Relaxed crystal structures

Sn3WO6 (C2/c), relaxed in HSE06:
{"group": "C2/c", "cell": {"a": 9.209, "b": 7.248, "c": 11.059, "beta": 114.41}, "sites": [["W", "4a", 0, 0, 0], ["Sn", "4e", 0, 0.6274, 0.25], ["Sn", "8f", 0.7994, 0.15, 0.1585], ["O", "8f", 0.2184, -0.0774, 0.0826], ["O", "8f", 0.0208, 0.1847, 0.1373], ["O", "8f", -0.0537, 0.8315, 0.1038]]}
